Relaxed structures: Bi(0001) on Li2SiO3(100) (lithium metasilicate structure)

The metal film is strained to fit the substrate, and the learned potential PET-MAD placed it. DFT then relaxed the substrate's upper half and the film's two nearest planes, with the rest of the film rigid.

The strained film alone (42 Bi atoms), relaxed in r2SCAN+rVV10:
42
Lattice="0 4.6505 0 -26.6971 0 0 0 0 31.9369" pbc="T T F"
Bi -11.655 0.695 16.341
Bi -4.038 1.365 16.343
Bi -15.481 2.689 16.335
Bi -0.218 4.018 16.331
Bi -19.29 0.034 16.356
Bi -23.093 2.024 16.351
Bi -7.843 3.36 16.359
Bi -1.464 1.631 17.94
Bi -12.914 2.956 17.94
Bi -16.717 0.298 17.951
Bi -9.1 0.969 17.961
Bi -20.536 2.293 17.967
Bi -5.275 3.625 17.959
Bi -24.357 4.284 17.951
Bi -21.676 0.121 20.441
Bi -14.048 0.785 20.441
Bi -6.42 1.449 20.441
Bi -25.49 2.114 20.441
Bi -17.862 2.778 20.441
Bi -10.234 3.442 20.441
Bi -2.607 4.107 20.441
Bi -19.133 0.342 22.054
Bi -11.506 1.006 22.054
Bi -3.878 1.671 22.054
Bi -22.947 2.335 22.054
Bi -15.319 3 22.054
Bi -7.692 3.664 22.054
Bi -0.064 4.328 22.054
Bi -16.591 0.564 24.452
Bi -8.963 1.228 24.452
Bi -1.335 1.892 24.452
Bi -20.405 2.557 24.452
Bi -12.777 3.221 24.452
Bi -5.149 3.885 24.452
Bi -24.218 4.55 24.452
Bi -21.676 0.121 26.065
Bi -14.048 0.785 26.065
Bi -6.42 1.449 26.065
Bi -25.49 2.114 26.065
Bi -17.862 2.778 26.065
Bi -10.234 3.442 26.065
Bi -2.607 4.107 26.065

The substrate's slab alone (40 Li, 60 O and 20 Si atoms), relaxed in r2SCAN+rVV10:
120
Lattice="0 4.6505 0 -26.6971 0 0 0 0 31.9369" pbc="T T F"
Li -25.896 2.305 5.5
Li -20.556 2.305 5.5
Li -15.217 2.305 5.5
Li -9.878 2.305 5.5
Li -4.538 2.305 5.5
Li -22.159 4.63 5.5
Li -16.819 4.63 5.5
Li -11.48 4.63 5.5
Li -6.14 4.63 5.5
Li -0.801 4.63 5.5
O -25.709 0.438 5.651
O -20.37 0.438 5.651
O -15.03 0.438 5.651
O -9.691 0.438 5.651
O -4.352 0.438 5.651
O -22.345 2.763 5.651
O -17.006 2.763 5.651
O -11.666 2.763 5.651
O -6.327 2.763 5.651
O -0.987 2.763 5.651
Si -24.955 0.033 6.988
Si -19.615 0.033 6.988
Si -14.276 0.033 6.988
Si -8.936 0.033 6.988
Si -3.597 0.033 6.988
O -23.403 0.701 6.983
O -18.064 0.701 6.983
O -12.724 0.701 6.983
O -7.385 0.701 6.983
O -2.046 0.701 6.983
Si -23.1 2.358 6.989
Si -17.761 2.358 6.989
Si -12.422 2.358 6.989
Si -7.082 2.358 6.989
Si -1.743 2.358 6.989
O -24.652 3.026 6.983
O -19.312 3.026 6.983
O -13.973 3.026 6.983
O -8.633 3.026 6.983
O -3.294 3.026 6.983
O -25.686 0.411 8.359
O -20.346 0.411 8.359
O -15.007 0.411 8.359
O -9.667 0.411 8.359
O -4.328 0.411 8.359
O -22.369 2.736 8.359
O -17.03 2.736 8.359
O -11.69 2.736 8.359
O -6.351 2.736 8.359
O -1.012 2.736 8.359
Li -22.196 0.005 8.622
Li -16.856 0.005 8.622
Li -11.517 0.005 8.622
Li -6.178 0.005 8.622
Li -0.838 0.005 8.622
Li -25.859 2.331 8.622
Li -20.52 2.331 8.622
Li -15.18 2.331 8.622
Li -9.841 2.331 8.622
Li -4.501 2.331 8.622
Li -24.861 0.009 10.038
Li -19.522 0.009 10.038
Li -14.182 0.009 10.038
Li -8.843 0.009 10.038
Li -3.503 0.009 10.038
Li -23.193 2.335 10.038
Li -17.854 2.335 10.038
Li -12.514 2.335 10.038
Li -7.175 2.335 10.038
Li -1.835 2.335 10.038
O -22.999 0.409 10.306
O -17.659 0.409 10.306
O -12.32 0.409 10.306
O -6.98 0.409 10.306
O -1.641 0.409 10.306
O -25.055 2.734 10.306
O -19.715 2.734 10.306
O -14.376 2.734 10.306
O -9.036 2.734 10.306
O -3.697 2.734 10.306
Si -22.281 0.033 11.683
Si -16.942 0.033 11.683
Si -11.602 0.033 11.683
Si -6.263 0.033 11.683
Si -0.923 0.033 11.683
O -26.069 0.7 11.694
O -20.73 0.7 11.694
O -15.391 0.7 11.694
O -10.051 0.7 11.694
O -4.712 0.7 11.694
Si -25.773 2.358 11.683
Si -20.434 2.358 11.683
Si -15.095 2.358 11.683
Si -9.755 2.358 11.683
Si -4.416 2.358 11.683
O -21.985 3.025 11.694
O -16.645 3.025 11.694
O -11.306 3.025 11.694
O -5.967 3.025 11.694
O -0.627 3.025 11.694
O -23.042 0.441 13.016
O -17.702 0.441 13.016
O -12.363 0.441 13.016
O -7.023 0.441 13.016
O -1.684 0.441 13.016
O -25.013 2.767 13.017
O -19.674 2.767 13.017
O -14.335 2.767 13.017
O -8.995 2.767 13.017
O -3.656 2.767 13.017
Li -23.227 2.308 13.17
Li -17.887 2.308 13.17
Li -12.548 2.308 13.17
Li -7.209 2.308 13.17
Li -1.869 2.308 13.17
Li -24.828 4.633 13.17
Li -19.489 4.633 13.17
Li -14.149 4.633 13.17
Li -8.81 4.633 13.17
Li -3.47 4.633 13.17

The strained film alone (42 Bi atoms), relaxed in r2SCAN+rVV10:
42
Lattice="0 4.6505 0 -26.6971 0 0 0 0 31.9369" pbc="T T F"
Bi -11.838 0.421 15.329
Bi -4.21 1.086 15.329
Bi -23.279 1.75 15.329
Bi -15.652 2.414 15.329
Bi -8.024 3.079 15.329
Bi -0.396 3.743 15.329
Bi -19.466 4.407 15.329
Bi -16.9 0.025 16.939
Bi -9.273 0.689 16.939
Bi -1.645 1.354 16.939
Bi -20.714 2.018 16.939
Bi -13.087 2.682 16.939
Bi -5.459 3.347 16.939
Bi -24.528 4.011 16.939
Bi -14.197 0.544 19.461
Bi -6.569 1.209 19.461
Bi -25.639 1.873 19.461
Bi -18.011 2.537 19.461
Bi -10.383 3.202 19.461
Bi -2.755 3.866 19.461
Bi -21.825 4.53 19.461
Bi -19.282 0.101 21.074
Bi -11.654 0.766 21.074
Bi -4.027 1.43 21.074
Bi -23.096 2.094 21.074
Bi -15.468 2.759 21.074
Bi -7.841 3.423 21.074
Bi -0.213 4.087 21.074
Bi -16.739 0.323 23.472
Bi -9.112 0.987 23.472
Bi -1.484 1.651 23.472
Bi -20.553 2.316 23.472
Bi -12.926 2.98 23.472
Bi -5.298 3.644 23.472
Bi -24.367 4.309 23.472
Bi -14.197 0.544 25.085
Bi -6.569 1.209 25.085
Bi -25.639 1.873 25.085
Bi -18.011 2.537 25.085
Bi -10.383 3.202 25.085
Bi -2.755 3.866 25.085
Bi -21.825 4.53 25.085
